Relaxed structures from a DFT study of interstitial H in amorphous In-Ga-Zn oxide (In:Ga:Zn = 5:1:3)

They can include metastable forms and reference structures, such as a clean host or a free molecule. Learned potentials proposed many of the starting structures, and made any amorphous part.

A periodic cell (Ga8HIn40O96Zn24, charge +1), relaxed in HSE06:
169
Lattice="12.9703 0 0 0 12.9703 0 0 0 12.9703" pbc="T T T"
O 11.753 9.604 0.024
In 3.72 5 0.114
Ga 4.887 8.258 0.085
O 7.686 0.982 0.259
O 3.364 2.869 0.271
O 10.864 3.488 0.264
O 3.587 9.506 0.343
O 12.744 12.197 0.556
In 6.263 2.758 0.748
O 5.503 12.027 0.765
Zn 0.88 0.725 0.899
In 9.224 2.25 0.871
O 5.746 4.815 0.864
O 9.196 11.285 0.913
O 0.997 7.801 0.993
O 9.776 8.041 1.241
O 0.788 2.622 1.526
In 7.429 12.249 1.462
In 7.231 6.149 1.593
In 11.039 12.214 1.639
O 12.287 5.697 1.745
O 5.752 7.742 1.661
Zn 12.161 3.718 1.818
In 12.761 9.391 1.841
O 9.231 5.468 1.894
O 10.45 1.113 2.029
O 2.509 0.437 2.182
O 3.154 5.044 2.193
Zn 3.059 9.428 2.214
O 5.123 1.875 2.298
In 2.9 2.715 2.314
O 7.833 2.986 2.347
In 9.238 9.698 2.336
O 1.435 10.431 2.355
In 4.424 12.578 2.388
In 1.25 6.398 2.612
In 10.642 6.845 2.824
O 7.38 10.479 2.895
O 11.122 10.531 2.874
In 4.649 6.192 3.242
O 2.889 7.657 3.156
Zn 5.862 9.247 3.196
O 7.867 0.224 3.279
O 4.339 10.553 3.27
O 12.439 7.919 3.363
In 1.37 12.108 3.433
O 11.164 3.407 3.533
In 9.12 4.222 3.61
O 6.749 5.762 3.601
O 12.448 12.875 3.557
Zn 11.261 1.509 3.805
In 6.713 1.875 3.803
O 9.204 8.233 3.791
O 0.912 4.897 4.019
O 5.187 0.002 4.278
O 2.842 2.745 4.378
O 5.263 7.926 4.539
Zn 12.089 4.711 4.699
O 10.3 5.754 4.652
In 7.791 11.772 4.712
O 8.283 3.076 5.058
Ga 2.317 4.392 5.083
O 3.771 5.561 5.105
Ga 12.763 8.529 5.103
O 0.232 10.322 5.092
In 11.564 11.703 5.085
O 2.566 12.353 5.086
Zn 6.872 6.97 5.199
In 3.145 7.878 5.214
In 3.819 1.219 5.441
Ga 9.465 8.958 5.423
O 9.638 10.836 5.444
In 4.591 11.186 5.37
O 10.838 0.801 5.601
O 5.732 2.254 5.633
O 1.085 7.395 5.66
O 6.556 10.465 5.67
O 11.121 8.374 6.026
O 3.15 9.827 6.107
Zn 9.301 1.919 6.341
Zn 6.815 3.773 6.261
O 8.145 0.101 6.396
O 8.062 8.142 6.365
O 12.209 5.182 6.577
In 1.568 11.256 6.574
O 6.47 5.619 6.682
In 10.653 6.495 6.799
O 1.943 4.467 6.902
H 8.904 4.67 7.04
O 12.68 12.072 6.978
O 5.006 12.571 6.989
O 2.858 1.261 7.203
O 3.325 7.255 7.201
Ga 7.066 9.551 7.21
In 6.51 1.008 7.288
Zn 11.826 0.973 7.348
In 4.418 5.57 7.315
Zn 9.251 11.899 7.444
O 7.765 2.656 7.624
In 1.295 6.435 7.619
O 9.132 5.326 7.71
O 10.526 2.717 7.842
Zn 2.608 2.96 7.993
O 4.52 3.675 8.023
In 12.307 3.779 8.089
In 3.374 9.137 8.134
O 5.543 9.419 8.131
O 8.538 10.276 8.12
O 0.335 2.015 8.177
O 1.198 8.526 8.24
O 2.671 11.319 8.4
O 10.607 12.704 8.533
In 7.266 6.111 8.616
In 3.856 0.149 8.67
O 10.84 7.41 8.75
Zn 12.202 11.496 8.758
O 12.795 5.487 9.142
O 5.321 6.703 9.112
O 5.8 1.111 9.277
In 8.964 3.247 9.258
In 9.644 9.002 9.314
O 2.463 5.645 9.408
O 7.884 7.808 9.566
O 2.985 1.783 9.844
In 5.321 3.163 9.823
O 7.199 4.351 9.821
O 11.554 9.959 9.758
In 0.08 8.536 9.9
Zn 5.546 8.62 9.876
Zn 11.11 6.052 10.076
O 0.533 12.162 10.138
Ga 10.32 0.418 10.24
In 0.765 1.362 10.156
O 3.596 9.185 10.181
O 8.771 1.396 10.263
Zn 3.975 6.262 10.408
In 2.44 10.952 10.496
O 10.195 4.407 10.564
Ga 1.133 5.284 10.612
O 11.694 1.482 10.672
O 0.453 3.5 10.865
O 3.989 12.23 11.039
In 7.045 0.678 11.135
O 4.801 4.629 11.221
O 0.582 7.048 11.183
Zn 11.545 3.203 11.415
O 1.047 9.779 11.411
O 7.153 11.642 11.369
O 10.452 12.038 11.447
Zn 7.687 8.023 11.516
O 9.294 9.154 11.459
Zn 6.704 4.889 11.744
In 12.374 11.201 11.722
In 3.604 1.238 11.829
O 5.565 2.002 11.783
O 6.024 9.015 11.793
Zn 8.888 11.05 11.905
O 10.956 6.641 12.025
Zn 5.381 11.039 12.014
O 1.566 1.125 12.109
O 3.785 6.987 12.274
Zn 2.122 8.35 12.401
O 1.628 5.113 12.508
O 7.8 6.386 12.49
O 8.048 3.622 12.608
Ga 10.515 8.351 12.589
Zn 1.351 3.167 12.66
In 9.577 5.117 12.658
Zn 12.936 6.402 12.961

A periodic cell (Ga8HIn40O96Zn24, charge +1), relaxed in r2SCAN:
169
Lattice="12.9703 0 0 0 12.9703 0 0 0 12.9703" pbc="T T T"
Ga 4.872 8.365 0.053
O 11.654 9.631 0.081
O 7.79 0.967 0.204
O 10.851 3.475 0.232
In 3.712 5.056 0.172
O 3.412 2.883 0.307
O 3.49 9.523 0.331
O 12.833 12.067 0.583
O 5.424 12.167 0.633
In 6.196 2.915 0.795
O 9.057 11.216 0.818
In 9.209 2.29 0.911
Zn 0.784 0.711 0.986
O 0.928 7.823 1.014
O 9.606 8.053 1.211
In 10.899 12.188 1.239
O 5.606 4.981 1.256
In 7.367 12.298 1.414
O 0.752 2.607 1.536
In 7.281 6.322 1.53
O 5.86 7.909 1.579
O 12.24 5.706 1.744
Zn 12.119 3.719 1.804
O 9.231 5.483 1.797
O 10.542 1.081 1.9
In 12.742 9.462 1.866
O 2.542 0.43 2.162
Zn 3.047 9.381 2.211
O 5.101 1.883 2.323
O 7.761 2.98 2.318
O 3.043 4.944 2.255
In 9.171 9.743 2.335
In 2.886 2.68 2.358
In 4.453 12.556 2.409
In 1.254 6.349 2.572
O 1.436 10.342 2.588
In 10.586 6.875 2.79
O 11.049 10.705 2.809
O 7.291 10.529 2.852
O 2.958 7.567 3.068
O 7.898 0.248 3.228
In 4.721 5.982 3.214
Zn 5.844 9.209 3.179
O 4.333 10.534 3.262
O 12.314 8.005 3.378
O 11.046 3.417 3.475
In 1.44 12.145 3.466
O 12.589 0.037 3.61
In 8.901 4.343 3.58
O 6.979 5.74 3.603
Zn 11.288 1.519 3.682
In 6.668 1.843 3.834
O 9.139 8.275 3.784
O 0.832 4.86 3.992
O 5.255 12.95 4.309
O 2.787 2.667 4.443
O 5.302 7.784 4.462
Zn 11.963 4.758 4.593
O 10.153 5.777 4.607
In 7.712 11.765 4.656
In 11.48 11.696 4.831
O 8.222 3 4.962
Ga 2.242 4.347 5.055
O 3.763 5.449 5.108
In 3.173 7.826 5.133
Ga 12.708 8.513 5.145
O 2.625 12.348 5.149
Zn 6.966 6.944 5.165
O 0.097 10.335 5.245
O 10.718 0.712 5.438
Ga 9.46 8.966 5.426
O 9.592 10.831 5.422
In 4.58 11.157 5.397
In 3.823 1.206 5.585
O 1.105 7.407 5.577
O 6.54 10.368 5.622
O 5.722 2.274 5.725
Zn 9.267 1.835 6.143
O 11.065 8.319 6.071
O 3.119 9.778 6.055
O 8.094 0.039 6.349
Zn 6.984 3.764 6.301
O 12.146 5.404 6.422
O 8.106 8.067 6.395
In 1.538 11.265 6.611
O 6.55 5.588 6.655
O 1.671 4.377 6.84
In 10.408 6.443 6.777
O 4.991 12.584 7.01
O 3.314 7.186 7.147
O 12.739 12.293 7.059
Ga 7.063 9.497 7.185
Zn 11.577 0.87 7.258
In 6.539 1.005 7.322
In 4.523 5.57 7.303
O 2.788 1.228 7.353
Zn 9.23 11.866 7.387
O 7.969 2.546 7.535
In 1.271 6.466 7.565
O 10.855 2.619 7.666
In 12.514 3.873 7.711
Zn 2.614 3.012 8.041
O 4.443 3.683 8.068
O 9.255 5.332 8.051
In 3.355 9.081 8.082
O 5.516 9.387 8.068
O 8.518 10.258 8.081
O 1.166 8.54 8.208
O 2.713 11.24 8.409
In 7.365 6.082 8.611
O 10.535 12.634 8.59
Zn 12.22 11.495 8.717
In 3.907 0.092 8.773
O 0.802 2.628 8.819
O 10.997 7.536 8.864
In 9.084 3.353 9.087
O 12.821 5.473 9.078
O 5.37 6.639 9.091
O 5.874 1.133 9.304
In 9.629 9.027 9.313
O 2.489 5.644 9.429
O 7.81 7.89 9.549
H 0.646 3.183 9.721
O 7.16 4.237 9.729
In 12.894 8.44 9.81
Zn 5.606 8.569 9.807
O 11.538 10.067 9.811
In 5.167 3.119 9.918
Zn 11.038 5.941 9.914
O 3.176 1.718 10.055
O 3.626 8.999 10.137
O 0.623 12.046 10.127
Ga 10.4 0.436 10.29
In 0.967 1.112 10.303
O 8.946 1.542 10.275
Zn 3.996 6.312 10.419
In 2.509 10.763 10.514
O 11.874 1.431 10.608
O 10.224 4.352 10.596
Ga 1.141 5.36 10.641
O 0.456 3.608 11.009
O 4.018 12.139 10.982
In 7.181 0.833 11.109
O 0.567 7.062 11.203
O 7.219 11.752 11.203
O 4.859 4.682 11.32
Zn 11.558 3.128 11.403
O 9.277 9.202 11.439
O 1.021 9.666 11.382
Zn 6.795 4.905 11.548
Zn 7.656 8.092 11.512
O 6.01 9.124 11.746
In 12.425 11.102 11.693
O 10.516 12.153 11.654
Zn 8.884 11.097 11.809
O 5.608 2.022 11.857
Zn 5.504 11.108 11.879
In 3.722 1.092 12.045
O 10.931 6.666 11.999
O 1.645 1.068 12.253
O 3.801 7.028 12.29
O 7.76 6.408 12.391
Zn 2.066 8.26 12.402
O 7.945 3.696 12.644
In 9.578 5.12 12.614
O 1.648 5.176 12.589
Ga 10.449 8.348 12.595
Zn 1.415 3.194 12.718
Zn 12.848 6.43 12.96

A periodic cell (Ga8HIn40O96Zn24, charge +1), relaxed in HSE06:
169
Lattice="12.9703 0 0 0 12.9703 0 0 0 12.9703" pbc="T T T"
Zn 12.804 6.446 0.002
In 3.771 5.021 0.107
Ga 4.847 8.33 0.068
O 11.674 9.647 0.127
O 7.746 0.949 0.198
O 10.876 3.468 0.207
O 3.424 2.872 0.289
O 3.46 9.461 0.374
O 12.837 12.115 0.568
In 6.274 2.792 0.733
O 5.497 12.065 0.706
In 9.246 2.24 0.803
O 5.75 4.836 0.894
O 9.072 11.209 0.858
Zn 0.83 0.734 0.951
O 0.913 7.809 1.043
O 9.637 8.078 1.253
In 10.928 12.15 1.255
O 0.804 2.623 1.542
In 7.217 6.221 1.523
In 7.406 12.287 1.459
O 5.756 7.804 1.628
Zn 12.149 3.704 1.746
O 9.195 5.472 1.799
O 12.251 5.691 1.79
O 10.497 1.034 1.881
In 12.725 9.415 1.929
O 2.562 0.431 2.154
O 3.192 5.005 2.211
Zn 3.005 9.399 2.243
O 5.139 1.866 2.286
In 2.947 2.695 2.331
O 7.823 2.911 2.274
In 9.183 9.732 2.385
In 4.461 12.551 2.391
In 1.325 6.287 2.482
O 1.387 10.348 2.641
In 10.558 6.868 2.779
O 11.042 10.705 2.837
O 7.314 10.505 2.898
O 2.887 7.594 3.148
Zn 5.824 9.225 3.187
O 7.861 0.22 3.279
In 4.658 6.146 3.277
O 4.314 10.551 3.269
O 11.096 3.358 3.425
O 12.237 8.012 3.437
In 1.45 12.177 3.447
In 9.034 4.186 3.479
O 6.766 5.762 3.552
O 12.586 12.967 3.629
Zn 11.271 1.454 3.659
In 6.672 1.849 3.808
O 9.133 8.256 3.819
O 0.921 4.873 3.946
O 5.182 0.01 4.293
O 2.843 2.717 4.402
Zn 12.048 4.7 4.487
O 10.108 5.698 4.512
O 5.239 7.882 4.538
In 7.744 11.745 4.699
In 11.479 11.666 4.843
O 8.243 3.003 4.932
Ga 2.272 4.369 5.076
Zn 6.901 6.958 5.144
O 3.751 5.506 5.154
In 3.086 7.868 5.201
Ga 12.639 8.459 5.213
O 2.582 12.35 5.152
O 10.709 0.683 5.431
O 0.011 10.278 5.357
O 9.596 10.801 5.438
In 4.554 11.181 5.386
In 3.821 1.224 5.534
Ga 9.429 8.942 5.468
O 5.745 2.277 5.689
O 1.051 7.398 5.696
O 6.513 10.432 5.664
O 10.988 8.196 6.118
O 3.1 9.813 6.091
Zn 9.27 1.839 6.153
Zn 6.988 3.774 6.256
O 12.046 5.248 6.314
O 8.105 0.038 6.381
O 8.027 8.085 6.381
In 10.313 6.269 6.564
In 1.515 11.258 6.61
O 6.591 5.598 6.662
O 1.656 4.402 6.835
O 4.979 12.613 6.983
O 12.771 12.317 7.099
O 3.33 7.232 7.191
Ga 7.041 9.517 7.199
Zn 11.569 0.865 7.25
In 6.534 1.017 7.283
O 2.81 1.298 7.288
In 4.562 5.628 7.279
Zn 9.218 11.859 7.436
O 7.958 2.575 7.528
O 10.853 2.619 7.666
In 12.527 3.867 7.688
In 1.319 6.499 7.667
Zn 2.628 3.054 8.03
O 4.452 3.749 8.048
O 9.31 5.401 8.099
In 3.366 9.13 8.121
O 5.516 9.435 8.109
O 8.532 10.228 8.085
O 1.204 8.571 8.297
O 2.696 11.29 8.419
In 7.38 6.104 8.637
O 10.535 12.645 8.598
In 3.872 0.125 8.703
Zn 12.235 11.524 8.749
O 0.809 2.657 8.821
O 12.816 5.487 9.016
O 11.058 7.632 9.041
In 9.07 3.339 9.1
O 5.39 6.672 9.07
O 5.869 1.149 9.255
O 2.457 5.669 9.441
In 9.633 9.043 9.362
O 7.823 7.894 9.584
H 0.664 3.216 9.698
O 7.193 4.275 9.75
Zn 10.971 5.907 9.748
In 5.264 3.145 9.834
Zn 5.617 8.599 9.837
In 12.883 8.479 9.857
O 11.543 10.13 9.865
O 3.132 1.676 9.983
O 3.653 9.079 10.163
O 0.632 12.07 10.166
Ga 10.4 0.438 10.297
In 0.943 1.125 10.28
O 8.924 1.519 10.263
Zn 4.012 6.293 10.378
In 2.506 10.807 10.527
O 11.863 1.454 10.58
O 10.227 4.363 10.565
Ga 1.126 5.394 10.666
O 0.458 3.659 11.004
In 7.164 0.79 11.072
O 4.013 12.155 11.053
O 4.825 4.644 11.211
O 0.577 7.082 11.227
O 7.226 11.731 11.188
Zn 11.571 3.163 11.362
O 1.032 9.699 11.399
Zn 7.668 8.081 11.548
O 9.282 9.207 11.483
Zn 6.745 4.872 11.65
In 12.427 11.11 11.714
O 10.512 12.181 11.678
O 5.614 1.998 11.793
O 6.015 9.103 11.805
Zn 8.892 11.104 11.847
Zn 5.511 11.104 11.907
In 3.702 1.143 11.954
O 10.941 6.667 12.101
O 1.637 1.138 12.213
O 3.823 6.999 12.254
O 7.78 6.392 12.412
Zn 2.051 8.254 12.403
O 8.046 3.628 12.574
In 9.584 5.12 12.601
O 1.673 5.188 12.625
Ga 10.462 8.362 12.63
Zn 1.43 3.217 12.707

A periodic cell (Ga8HIn40O96Zn24, charge +1), relaxed in r2SCAN:
169
Lattice="12.9703 0 0 0 12.9703 0 0 0 12.9703" pbc="T T T"
Ga 4.863 8.287 0.057
O 11.681 9.635 0.058
O 7.707 0.997 0.249
In 3.684 5.024 0.165
O 3.369 2.882 0.284
O 10.857 3.467 0.27
O 3.513 9.482 0.311
O 12.76 12.13 0.566
O 5.45 12.051 0.699
In 6.194 2.884 0.786
Zn 0.842 0.687 0.927
In 9.191 2.286 0.915
O 9.155 11.275 0.908
O 0.979 7.798 0.966
O 9.667 8.029 1.226
O 5.596 4.959 1.263
In 7.389 12.265 1.434
O 0.747 2.584 1.539
In 7.29 6.274 1.565
O 5.819 7.843 1.608
In 11.004 12.217 1.59
O 12.276 5.678 1.734
Zn 12.126 3.7 1.84
O 9.256 5.463 1.843
In 12.772 9.421 1.817
O 10.453 1.124 2.023
O 2.489 0.423 2.202
O 3.023 4.953 2.236
Zn 3.043 9.37 2.191
O 5.074 1.878 2.311
In 2.854 2.686 2.343
O 7.756 2.997 2.346
In 9.199 9.709 2.346
O 1.454 10.407 2.426
In 4.41 12.556 2.381
In 1.237 6.351 2.597
In 10.62 6.84 2.8
O 7.316 10.483 2.895
O 11.087 10.567 2.902
O 2.949 7.572 3.082
In 4.714 6.001 3.19
Zn 5.823 9.212 3.171
O 7.854 0.225 3.256
O 12.379 7.934 3.319
O 4.304 10.524 3.278
O 11.083 3.432 3.532
In 1.37 12.108 3.492
O 12.456 12.915 3.549
In 8.942 4.322 3.628
O 6.983 5.743 3.625
Zn 11.233 1.536 3.793
In 6.678 1.858 3.825
O 9.158 8.233 3.803
O 0.864 4.873 4.066
O 5.179 12.952 4.289
O 2.755 2.677 4.429
O 5.299 7.798 4.478
Zn 12.009 4.731 4.672
O 10.22 5.767 4.656
In 7.721 11.757 4.692
O 8.246 2.997 5.012
In 11.511 11.702 5.021
Ga 2.262 4.33 5.128
O 3.774 5.461 5.114
Ga 12.701 8.51 5.06
O 0.183 10.299 5.067
Zn 6.989 6.985 5.152
In 3.191 7.808 5.15
O 2.527 12.366 5.207
Ga 9.47 8.962 5.434
In 4.529 11.186 5.389
In 3.814 1.229 5.502
O 1.101 7.417 5.513
O 9.591 10.832 5.456
O 10.78 0.772 5.564
O 5.7 2.302 5.668
O 6.49 10.463 5.714
O 11.099 8.315 6.046
O 3.136 9.75 6.086
Zn 9.31 1.925 6.287
Zn 6.949 3.794 6.295
O 8.078 0.078 6.37
O 8.082 8.134 6.403
O 12.22 5.335 6.533
O 6.575 5.646 6.642
In 1.485 11.104 6.598
In 10.474 6.423 6.793
O 1.76 4.382 6.947
O 12.635 12.062 6.953
O 4.835 12.748 6.964
O 3.226 7.143 7.2
Ga 7.051 9.539 7.237
In 6.502 1.044 7.3
Zn 11.732 0.961 7.342
O 2.779 1.559 7.311
In 4.553 5.608 7.266
H 1.782 1.524 7.371
In 1.12 6.462 7.426
Zn 9.223 11.91 7.411
O 7.849 2.614 7.597
O 10.682 2.753 7.711
In 12.55 3.756 7.883
O 4.693 3.706 8.032
O 0.368 1.853 8.114
O 9.265 5.403 8.071
In 3.327 9.06 8.12
O 5.49 9.383 8.106
O 8.508 10.305 8.128
O 1.132 8.543 8.159
Zn 2.786 3.381 8.426
O 2.667 11.326 8.377
O 10.552 12.715 8.535
In 7.38 6.152 8.59
Zn 12.184 11.538 8.742
In 3.838 0.168 8.776
O 11.036 7.544 8.864
In 9.102 3.391 9.093
O 12.882 5.453 9.095
O 5.35 6.668 9.099
O 5.809 1.109 9.295
In 9.648 9.05 9.331
O 2.639 5.151 9.53
O 7.829 7.924 9.556
O 7.256 4.354 9.788
In 12.919 8.466 9.826
O 11.529 10.062 9.799
O 3.013 1.838 9.901
In 5.438 3.178 9.885
Zn 11.044 5.961 9.915
Zn 5.528 8.589 9.858
O 0.542 12.167 10.121
Ga 10.284 0.458 10.241
In 0.771 1.349 10.177
O 8.804 1.533 10.233
O 3.552 9.124 10.169
Zn 4.059 6.135 10.422
In 2.394 10.903 10.478
O 11.705 1.476 10.639
O 10.23 4.4 10.633
Ga 1.155 5.231 10.613
O 0.462 3.456 10.879
O 3.967 12.227 10.962
In 7.124 0.741 11.144
O 0.738 7.041 11.11
O 7.165 11.678 11.322
Zn 11.556 3.17 11.435
O 4.964 4.625 11.375
O 0.97 9.736 11.368
Zn 7.658 8.104 11.513
O 9.287 9.186 11.472
O 10.421 12.121 11.51
Zn 6.861 4.964 11.625
In 12.334 11.186 11.69
O 5.582 2.006 11.819
O 5.982 9.072 11.756
In 3.627 1.225 11.892
Zn 5.398 11.074 11.935
Zn 8.879 11.073 11.901
O 11.028 6.671 12.01
O 1.577 1.09 12.146
O 3.802 6.966 12.238
Zn 2.083 8.297 12.309
O 7.827 6.446 12.451
O 1.587 5.095 12.551
Ga 10.488 8.343 12.601
Zn 1.33 3.144 12.69
O 7.97 3.718 12.692
In 9.635 5.143 12.659
Zn 12.931 6.41 12.915

A periodic cell (Ga8HIn40O96Zn24, charge +1), relaxed in HSE06:
169
Lattice="12.9703 0 0 0 12.9703 0 0 0 12.9703" pbc="T T T"
In 3.731 5.005 0.1
Ga 4.835 8.267 0.053
O 11.715 9.63 0.077
O 7.704 0.962 0.244
O 3.383 2.88 0.269
O 10.874 3.462 0.277
O 3.482 9.443 0.336
O 12.755 12.179 0.543
In 6.268 2.777 0.742
O 5.495 11.998 0.734
Zn 0.891 0.701 0.888
In 9.23 2.235 0.856
O 5.737 4.83 0.884
O 9.156 11.251 0.928
O 0.959 7.791 0.987
O 9.733 8.037 1.26
O 0.803 2.599 1.529
In 7.413 12.246 1.463
In 7.221 6.177 1.575
O 5.714 7.76 1.638
In 11.021 12.178 1.579
Zn 12.174 3.695 1.811
O 12.281 5.672 1.751
O 9.215 5.454 1.879
In 12.745 9.381 1.874
O 10.414 1.06 2.027
O 2.513 0.43 2.187
O 3.148 5.026 2.189
Zn 3.008 9.403 2.207
O 5.114 1.872 2.283
In 2.907 2.716 2.317
O 7.821 2.956 2.328
In 9.207 9.686 2.372
In 4.427 12.573 2.362
O 1.401 10.411 2.463
In 1.243 6.358 2.58
In 10.608 6.825 2.814
O 7.341 10.459 2.925
O 11.087 10.548 2.898
In 4.628 6.172 3.248
O 2.869 7.624 3.161
Zn 5.8 9.235 3.17
O 7.802 0.202 3.286
O 4.289 10.557 3.269
O 12.377 7.898 3.375
O 11.166 3.37 3.516
In 1.388 12.142 3.463
In 9.12 4.171 3.57
O 6.724 5.784 3.576
O 12.459 12.866 3.567
Zn 11.241 1.469 3.785
In 6.688 1.878 3.807
O 9.169 8.208 3.82
O 0.917 4.881 4.023
O 5.117 0.013 4.275
O 2.811 2.729 4.392
O 5.229 7.912 4.548
O 10.241 5.698 4.617
Zn 12.076 4.705 4.653
In 7.762 11.747 4.719
O 8.279 3.003 4.998
In 11.528 11.672 5.048
Ga 2.281 4.359 5.134
O 3.75 5.523 5.148
Zn 6.907 7.004 5.143
Ga 12.68 8.447 5.134
In 3.116 7.863 5.219
O 0.14 10.235 5.154
O 2.495 12.387 5.192
In 4.516 11.218 5.37
In 3.813 1.256 5.474
Ga 9.45 8.934 5.455
O 9.605 10.805 5.452
O 10.781 0.747 5.566
O 5.722 2.309 5.639
O 1.073 7.377 5.646
O 6.472 10.543 5.743
O 11.05 8.235 6.073
O 3.125 9.806 6.117
Zn 9.309 1.922 6.314
Zn 6.974 3.812 6.264
O 8.092 0.08 6.396
O 8.012 8.17 6.372
O 12.188 5.236 6.514
O 6.602 5.659 6.645
In 1.484 11.14 6.589
In 10.475 6.329 6.749
O 1.755 4.383 6.932
O 4.816 12.785 6.941
O 12.637 12.059 6.969
In 4.591 5.659 7.243
O 3.283 7.203 7.231
Ga 7.036 9.572 7.234
Zn 11.728 0.95 7.343
In 6.496 1.052 7.266
H 1.778 1.543 7.333
O 2.765 1.577 7.263
Zn 9.216 11.909 7.454
O 7.813 2.636 7.608
In 1.23 6.43 7.569
O 10.646 2.733 7.74
In 12.509 3.742 7.901
O 4.669 3.765 8.015
O 0.354 1.866 8.114
O 9.262 5.417 8.075
O 5.499 9.438 8.134
O 8.523 10.283 8.127
In 3.347 9.111 8.15
O 1.188 8.509 8.251
Zn 2.78 3.402 8.389
O 2.645 11.37 8.383
In 7.387 6.157 8.62
O 10.559 12.715 8.554
In 3.82 0.192 8.742
Zn 12.19 11.547 8.767
O 11.043 7.573 8.929
In 9.081 3.392 9.112
O 12.839 5.435 9.092
O 5.372 6.698 9.083
O 5.794 1.127 9.253
O 2.539 5.296 9.423
In 9.643 9.045 9.358
O 7.836 7.92 9.59
O 2.975 1.843 9.845
In 5.509 3.192 9.804
O 7.274 4.385 9.834
In 12.901 8.482 9.842
O 11.525 10.076 9.823
Zn 11.026 5.97 9.928
Zn 5.56 8.614 9.87
O 0.539 12.181 10.145
In 0.756 1.356 10.169
O 8.796 1.509 10.218
O 3.595 9.203 10.183
Ga 10.291 0.458 10.255
Zn 4.031 6.148 10.353
In 2.396 10.936 10.482
O 11.702 1.487 10.646
O 10.227 4.397 10.629
Ga 1.129 5.252 10.614
O 0.469 3.469 10.872
O 3.965 12.26 10.964
In 7.122 0.723 11.117
O 0.683 7.044 11.128
O 4.871 4.587 11.228
O 7.177 11.676 11.291
Zn 11.559 3.189 11.423
O 0.983 9.753 11.357
O 9.295 9.175 11.502
O 10.426 12.127 11.526
Zn 7.672 8.072 11.551
Zn 6.756 4.912 11.744
In 12.341 11.182 11.702
In 3.634 1.28 11.816
O 5.604 1.993 11.776
O 5.994 9.059 11.799
Zn 5.415 11.084 11.928
Zn 8.885 11.069 11.912
O 11.001 6.652 12.05
O 1.601 1.117 12.111
O 3.809 6.954 12.195
Zn 2.058 8.303 12.319
O 1.617 5.103 12.526
O 7.82 6.414 12.488
O 8.053 3.637 12.633
Ga 10.509 8.343 12.62
Zn 1.363 3.157 12.67
In 9.608 5.121 12.662
Zn 12.914 6.405 12.926
